Relaxed surfaces of RhSm2Ca5 (P21/m)

Miller indices refer to the conventional cell with roughly a = 9.5 Å, b = 3.9 Å, c = 16.9 Å, beta = 112.1°. A slab's termination, or an adsorbate's site, needn't be the most stable one. Unless it was free, the lattice is the bulk crystal's, which may come from another functional.

A (001) slab (10 Ca, 2 Rh and 4 Sm atoms), relaxed in PBEsol with the first 6 atoms held:
16
Lattice="3.927 0 0 0 9.4464 0 0 0 29.9594" pbc="T T F"
Ca 0.982 6.366 12.182
Ca 2.945 3.231 13.25
Ca 0.982 0.084 14.407
Ca 2.945 6.413 15.522
Ca 0.982 3.251 16.549
Sm 2.945 0.073 17.798
Ca 0.982 0.063 7.91
Ca 2.945 6.376 8.913
Ca 0.982 3.197 9.994
Ca 2.945 0.055 11.098
Rh 0.982 1.722 18.839
Sm 0.982 6.245 18.861
Sm 2.945 3.232 19.849
Rh 2.945 7.738 19.988
Sm 0.982 9.387 20.942
Ca 2.945 6.131 22.151

A (001) slab (10 Ca, 2 Rh and 4 Sm atoms), relaxed in PBEsol with the first 7 atoms held:
16
Lattice="3.927 0 0 0 9.4464 0 0 0 29.8721" pbc="T T F"
Ca 2.945 3.231 12.135
Ca 0.982 0.084 13.293
Ca 2.945 6.413 14.407
Ca 0.982 3.251 15.434
Sm 2.945 0.073 16.684
Rh 0.982 1.727 17.736
Sm 0.982 6.242 17.717
Ca 2.945 6.4 7.92
Ca 0.982 3.243 8.875
Ca 2.945 0.066 10.027
Ca 0.982 6.365 11.102
Sm 2.945 3.241 18.805
Rh 2.945 7.7 18.827
Sm 0.982 9.364 19.806
Ca 2.945 6.184 21.104
Ca 0.982 2.962 21.92

A (10-1) slab (20 Ca, 4 Rh and 8 Sm atoms), relaxed in PBEsol with the first 16 atoms held:
32
Lattice="3.927 0 0 0 15.8219 0 0 0 33.3848" pbc="T T F"
Sm 0.982 14.275 12.271
Sm 2.945 1.547 13.026
Ca 0.982 4.872 13.689
Ca 2.945 8.157 14.285
Rh 0.982 0.196 14.447
Ca 0.982 11.443 14.881
Sm 2.945 14.658 15.685
Ca 0.982 2.162 16.385
Ca 2.945 5.403 17
Ca 0.982 8.601 17.566
Ca 2.945 11.843 18.182
Sm 0.982 15.169 18.881
Ca 2.945 2.561 19.685
Rh 2.945 13.808 20.12
Ca 0.982 5.847 20.282
Ca 2.945 9.132 20.878
Ca 2.945 7.047 7.857
Ca 0.982 10.312 8.332
Ca 2.945 13.673 8.908
Sm 0.982 1.216 9.736
Ca 2.945 4.397 10.487
Rh 2.945 15.632 10.828
Ca 0.982 7.674 11.01
Ca 2.945 10.975 11.576
Sm 0.982 12.448 21.535
Sm 2.945 15.565 22.287
Ca 0.982 3.016 22.889
Ca 2.945 6.313 23.496
Rh 0.982 14.194 23.719
Ca 0.982 9.608 24.107
Sm 2.945 12.814 24.85
Ca 0.982 0.335 25.576

A (102) slab (30 Ca, 6 Rh and 12 Sm atoms), relaxed in PBEsol:
48
Lattice="3.927 0 0 0 29.6805 0 0 0 29.6466" pbc="T T F"
Sm 0.982 27.094 7.805
Ca 2.945 11.903 8.168
Sm 2.945 0.811 8.493
Ca 0.982 15.34 8.564
Ca 0.982 4.326 9.057
Ca 2.945 18.69 9.287
Rh 2.945 27.86 9.379
Ca 2.945 7.798 9.801
Ca 0.982 22.08 9.845
Rh 0.982 1.786 10.125
Ca 2.945 25.364 10.6
Ca 0.982 10.752 11.024
Sm 0.982 28.805 11.111
Ca 2.945 13.969 11.427
Sm 2.945 2.565 11.813
Ca 0.982 17.149 12.123
Sm 0.982 5.798 12.476
Ca 2.945 20.438 12.694
Ca 0.982 23.676 13.407
Sm 2.945 8.991 13.595
Ca 2.945 26.986 14.027
Rh 2.945 6.302 14.264
Ca 0.982 12.348 14.34
Ca 0.982 0.577 14.575
Ca 2.945 15.525 15.071
Ca 2.945 3.754 15.306
Rh 0.982 9.799 15.382
Ca 0.982 18.797 15.62
Sm 0.982 7.111 16.051
Ca 2.945 22.106 16.24
Ca 0.982 25.344 16.953
Sm 2.945 10.304 17.171
Ca 2.945 28.634 17.524
Sm 0.982 13.537 17.834
Ca 0.982 2.133 18.22
Sm 2.945 16.977 18.536
Ca 2.945 5.35 18.623
Ca 0.982 20.418 19.047
Rh 2.945 14.316 19.522
Ca 0.982 8.303 19.846
Ca 2.945 23.702 19.802
Rh 0.982 17.922 20.268
Ca 0.982 27.092 20.36
Ca 2.945 11.776 20.589
Ca 2.945 0.762 21.082
Sm 0.982 15.29 21.153
Ca 0.982 4.198 21.479
Sm 2.945 18.688 21.841

A (100) slab (20 Ca, 4 Rh and 8 Sm atoms), relaxed in PBEsol:
32
Lattice="3.927 0 0 0 16.7947 0 0 0 32.7511" pbc="T T F"
Ca 2.945 3.091 7.85
Ca 2.945 7.262 8.864
Sm 0.982 16.624 8.877
Ca 2.945 13.108 9.896
Ca 0.982 4.62 10.522
Rh 2.945 15.811 10.479
Ca 0.982 9.849 11.167
Sm 2.945 1.629 11.508
Sm 0.982 15.385 12.417
Ca 2.945 6.996 12.718
Rh 0.982 1.231 13.403
Ca 2.945 12.133 13.623
Ca 0.982 3.935 14.096
Ca 0.982 9.144 15.149
Sm 2.945 0.706 15.162
Ca 0.982 14.294 16.13
Ca 2.945 6.102 16.621
Sm 0.982 2.895 17.589
Ca 2.945 11.252 17.602
Ca 2.945 16.461 18.656
Ca 0.982 8.263 19.128
Rh 2.945 2.371 19.348
Ca 0.982 13.4 20.033
Sm 2.945 5.012 20.334
Sm 0.982 1.972 21.243
Ca 2.945 10.548 21.584
Ca 2.945 15.776 22.23
Rh 0.982 4.586 22.272
Ca 0.982 7.288 22.855
Sm 2.945 3.772 23.874
Ca 0.982 13.134 23.887
Ca 0.982 0.51 24.901

A (10-2) slab (20 Ca, 4 Rh and 8 Sm atoms), relaxed in PBEsol:
32
Lattice="3.927 0 0 0 19.9266 0 0 0 31.4472" pbc="T T F"
Ca 2.945 7.873 7.837
Ca 2.945 4.257 8.986
Ca 2.945 0.55 10.036
Sm 0.982 10.522 10.02
Rh 2.945 8.769 10.373
Sm 0.982 6.879 10.986
Ca 2.945 16.725 11.021
Ca 0.982 3.178 12.022
Ca 2.945 13.045 12.141
Ca 0.982 19.293 13.036
Sm 2.945 9.288 13.115
Rh 0.982 7.424 13.729
Sm 2.945 5.646 14.203
Ca 0.982 15.653 14.162
Ca 2.945 1.977 15.085
Ca 0.982 11.911 15.213
Ca 2.945 18.264 16.234
Ca 0.982 8.271 16.362
Sm 0.982 4.602 17.244
Ca 2.945 14.522 17.286
Rh 2.945 2.824 17.718
Sm 0.982 0.96 18.332
Ca 2.945 10.882 18.411
Ca 0.982 17.13 19.306
Ca 2.945 7.07 19.426
Ca 0.982 13.45 20.426
Sm 2.945 3.369 20.461
Rh 0.982 1.479 21.074
Ca 0.982 9.698 21.411
Sm 2.945 19.653 21.427
Ca 0.982 5.991 22.461
Ca 0.982 2.375 23.611

A (101) slab (20 Ca, 4 Rh and 8 Sm atoms), relaxed in PBEsol:
32
Lattice="3.927 0 0 0 22.187 0 0 0 31.8418" pbc="T T F"
Ca 2.945 0.398 7.856
Ca 0.982 3.3 9.275
Sm 0.982 20.306 10.082
Ca 2.945 6.517 10.555
Sm 2.945 1.012 11.573
Rh 2.945 20.41 11.871
Ca 0.982 9.583 11.954
Ca 2.945 17.696 12.35
Ca 0.982 4.227 12.888
Ca 2.945 12.777 13.21
Rh 0.982 1.509 13.466
Sm 0.982 20.896 13.777
Ca 2.945 7.287 14.308
Ca 0.982 15.615 14.875
Sm 2.945 1.86 15.27
Ca 0.982 10.373 15.619
Ca 2.945 18.562 16.223
Sm 0.982 4.888 16.572
Ca 2.945 13.32 16.967
Ca 0.982 21.648 17.533
Sm 2.945 8.039 18.065
Rh 2.945 5.239 18.376
Ca 0.982 16.158 18.632
Ca 2.945 2.521 18.954
Ca 0.982 11.239 19.492
Ca 2.945 19.352 19.888
Rh 0.982 8.525 19.971
Sm 0.982 5.736 20.269
Ca 0.982 0.231 21.286
Sm 2.945 8.629 21.759
Ca 2.945 3.448 22.567
Ca 0.982 6.35 23.986
